Relaxed surfaces of BeMg11Si12As23Sb (P1)

Miller indices refer to the conventional cell with roughly a = 10.7 Å, b = 11.7 Å, c = 10.7 Å, alpha = 105.9°, beta = 110.2°, gamma = 105.9°. A slab's termination, or an adsorbate's site, needn't be the most stable one. Unless it was free, the lattice is the bulk crystal's, which may come from another functional.

A (001) slab (46 As, 2 Be, 22 Mg, 2 Sb and 24 Si atoms), relaxed in r2SCAN with the first 54 atoms held:
96
Lattice="10.7647 0 0 3.1968 11.2814 0 0 0 32.7051" pbc="T T F"
As 8.247 2.413 11.382
As 9.979 8.11 11.356
Mg 9.711 0.3 11.699
Mg 11.322 5.925 11.767
As 2.999 6.801 11.974
As 1.401 1.096 12.053
Si 4.289 4.868 12.482
Si 5.934 10.494 12.522
As 6.523 5.539 12.833
As 8.158 11.183 12.885
Si 8.037 3.792 13.304
Si 9.694 9.447 13.28
As 10.15 4.699 13.749
As 11.754 10.479 13.767
Mg 2.686 8.501 13.929
Mg 1.089 2.732 14.059
As 3.457 3.771 14.39
As 5.054 9.433 14.434
Mg 4.925 1.663 14.811
Mg 6.435 7.246 14.809
As 8.878 8.117 15.061
As 7.314 2.638 15.264
Si 8.643 0.677 15.613
Si 10.082 6.151 15.584
As 10.902 1.259 15.985
Sb 12.478 6.933 15.996
Si 4.89 10.792 16.348
Si 3.407 5.063 16.357
As 3.818 0.431 16.826
As 5.577 5.875 16.879
Be 7.06 4.076 17.134
Mg 8.653 9.701 17.121
As 9.163 5.034 17.487
As 10.987 10.835 17.49
Mg 10.817 3.038 17.877
Mg 12.456 8.783 18.03
As 2.547 3.811 18.136
As 4.203 9.43 18.148
Si 3.921 1.973 18.61
Si 5.483 7.501 18.648
As 6.176 2.751 18.868
As 7.675 8.236 19.056
Si 7.643 0.941 19.372
Si 9.167 6.46 19.399
As 9.782 1.788 19.914
As 11.284 7.415 19.887
Mg 2.216 5.446 20.139
Mg 3.923 11.093 20.162
As 3.075 0.921 20.553
As 4.54 6.506 20.578
Mg 6.004 4.393 20.895
Mg 7.616 10.017 20.964
As 10.057 10.893 21.17
As 8.459 5.189 21.25
As 10.062 7.216 7.809
As 9.246 1.883 7.884
As 1.978 1.126 8.137
As 4.117 6.704 8.133
Si 6.981 1.796 8.262
Mg 12.377 5.996 8.321
Be 10.693 0.315 8.575
Mg 5.687 4.611 8.743
As 9.36 10.952 8.71
As 8.33 5.629 8.835
Mg 6.753 10.586 8.902
Si 10.713 9.031 9.336
Si 9.317 3.578 9.532
As 13.02 9.792 9.627
As 11.524 4.139 9.942
Si 2.147 2.278 10.142
Si 3.805 7.96 10.052
As 4.263 3.313 10.654
As 5.898 8.935 10.708
Mg 5.899 1.307 10.91
Mg 7.642 6.993 10.949
Si 9.816 3.291 21.696
Si 11.278 8.978 21.693
As 2.764 9.666 22.089
As 1.268 4.033 22.16
Si 2.829 2.268 22.492
Si 4.18 7.838 22.498
As 6.377 8.628 22.868
As 5 3.095 22.978
Mg 6.71 1.135 23.282
Mg 8.197 6.809 23.284
Mg 10.743 0.405 23.685
As 8.974 2.351 23.697
As 10.341 8.21 23.722
Mg 11.666 5.822 24.091
Si 6.913 10.428 24.119
Si 5.215 5.006 24.224
As 3.551 6.63 24.434
As 2.367 1.017 24.485
Si 9.179 4.439 24.807
Sb 9.265 10.26 25.082
As 7.17 5.491 25.379

A (100) slab (46 As, 2 Be, 22 Mg, 2 Sb and 24 Si atoms), relaxed in r2SCAN with the first 54 atoms held:
96
Lattice="10.727 0 0 -3.1993 11.2807 0 0 0 32.7657" pbc="T T F"
Be 0.009 0.018 11.407
Mg -1.606 5.671 11.4
As 1.297 1.959 11.758
As -0.168 7.821 11.795
Mg 3.72 1.053 12.131
Mg 2.168 6.72 12.177
As 5.472 2.98 12.348
As 3.805 8.742 12.369
Si 5.956 7.919 12.791
Si 7.589 2.077 12.9
As 7.479 9.729 13.137
As 9.064 3.86 13.293
Si 0.53 3.136 13.684
Si -1.067 8.92 13.662
As 1.836 5.058 14.151
As 0.28 10.774 14.203
Mg 4.269 4.136 14.357
Mg 2.732 9.922 14.448
Sb 5.779 6.408 14.841
As 7.349 0.786 14.864
Mg 6.48 10.973 15.218
Mg 8.236 5.261 15.297
As -1.015 7.38 15.467
As 0.58 1.697 15.558
Si 2.701 0.778 16.019
Si 1.088 6.413 15.958
As 4.239 2.525 16.39
As 2.593 8.172 16.376
Si 6.456 1.84 16.788
Si 4.789 7.518 16.912
As 7.716 3.755 17.346
As 6.135 9.395 17.286
Mg -2.137 8.55 17.514
Mg -0.553 2.869 17.616
As 0.873 5.048 17.87
As -0.692 10.684 17.923
Mg 3.249 4.04 18.275
Mg 1.643 9.595 18.339
As 6.482 0.325 18.603
As 4.797 6.093 18.812
Si 6.967 5.109 19.14
Si 5.366 10.625 19.125
As 8.568 6.825 19.448
As 10.121 1.078 19.538
Si 1.652 0.462 19.841
Si 0.088 6.143 19.805
As 2.954 2.392 20.273
As 1.578 7.924 20.355
Mg 5.401 1.566 20.63
Be 3.817 7.194 20.636
As 6.84 3.716 21.025
As 5.104 9.134 20.987
Mg 9.175 2.614 21.407
Mg 7.528 8.229 21.361
As 7.475 5.914 7.473
Si 2.106 0.043 7.766
As 2.199 2.358 7.898
As 0.283 7.901 7.905
Si -1.089 6.061 8.273
As 4.447 9.344 8.362
Mg 4.643 1.746 8.49
As 6.418 3.887 8.605
Mg 2.791 7.381 8.672
Mg 6.693 8.18 8.947
Mg 8.397 2.532 9.479
As -0.469 4.242 9.462
As -2.299 10.251 9.55
Si 1.684 3.425 9.919
Si -0.177 9.196 9.869
As 1.523 10.922 10.136
As 3.155 5.248 10.248
Si 3.79 10.105 10.43
Si 5.432 4.653 10.636
As 6.711 6.574 11.05
As 8.454 0.632 11.15
As -1.41 10.126 21.536
As 0.065 4.647 21.594
Si 2.167 3.726 22.042
Si 0.647 9.165 22.216
As 3.738 5.535 22.416
As 2.037 11.089 22.555
Si 5.963 4.803 22.937
Si 4.226 10.319 22.904
As 8.976 0.768 23.276
As 7.401 6.597 23.512
Mg -0.74 5.962 23.722
Mg -2.593 10.943 23.676
Mg 2.652 7.285 24.011
Sb 1.654 2.325 24.204
Si 6.677 8.642 24.229
Mg 4.529 1.644 24.297
As 0.297 8.25 24.302
Si 8.448 2.606 24.492
As 4.455 8.954 24.795
As 6.293 3.461 24.914
As -0.423 3.713 25.301
